Relaxed point defects in Ta3C (R-3m)

Each is one defect in a periodic cell, named by the atoms that it adds and removes. Nearby atoms may have rearranged, and its site needn't be the most stable one. Unless it was free, the lattice is the bulk crystal's, which may come from another functional.

Te in place of one C atom (C15Ta48Te), relaxed in r2SCAN:
64
Lattice="6.1413 -3.5457 -7.376 0 7.0913 -7.376 6.1413 3.5457 7.376" pbc="T T T"
Ta 6.141 1.763 -12.38
Ta 4.598 4.437 -12.38
Ta 7.685 4.437 -12.38
Ta 6.141 3.546 -9.868
Ta 6.141 1.769 -7.465
Ta 4.603 4.434 -7.465
Ta 7.68 4.434 -7.465
Ta 4.584 -0.848 -7.376
Ta 3.071 1.773 -7.376
Ta 1.558 4.394 -7.376
Ta 4.418 2.551 -5.213
Ta 7.864 2.551 -5.213
Ta 6.141 5.535 -5.213
Ta 6.141 0.009 -4.956
Ta 3.078 5.314 -4.956
Ta 9.204 5.314 -4.956
Ta 3.038 -0.015 -4.933
Ta 9.244 -0.015 -4.933
Ta 1.506 2.639 -4.933
Ta 10.777 2.639 -4.933
Ta 4.609 8.013 -4.933
Ta 7.674 8.013 -4.933
C 3.071 -1.773 -3.688
C 6.141 -1.776 -3.734
C 4.601 0.878 -3.688
C 7.681 0.878 -3.688
C 0 3.546 -3.688
C 3.061 3.546 -3.688
Te 6.141 3.546 -3.688
C 9.221 3.546 -3.688
C 1.533 6.206 -3.734
C 4.601 6.213 -3.688
C 7.681 6.213 -3.688
C 10.75 6.206 -3.734
C 1.533 0.885 -3.642
C 10.75 0.885 -3.642
C 6.141 8.867 -3.642
Ta 4.609 -0.922 -2.444
Ta 7.674 -0.922 -2.444
Ta 3.078 1.777 -2.42
Ta 9.204 1.777 -2.42
Ta 1.506 4.452 -2.444
Ta 10.777 4.452 -2.444
Ta 3.038 7.107 -2.444
Ta 6.141 7.083 -2.42
Ta 9.244 7.107 -2.444
Ta 6.141 1.556 -2.163
Ta 4.418 4.54 -2.163
Ta 7.864 4.54 -2.163
Ta 0 0 0
Ta 3.115 0 0
Ta 6.141 0 0
Ta 9.167 0 0
Ta 1.558 2.698 0
Ta 3.071 5.319 0
Ta 4.584 7.939 0
Ta 4.603 2.658 0.089
Ta 7.68 2.658 0.089
Ta 6.141 5.322 0.089
Ta 6.141 3.546 2.492
C 3.071 1.773 3.688
Ta 4.598 2.655 5.004
Ta 7.685 2.655 5.004
Ta 6.141 5.328 5.004
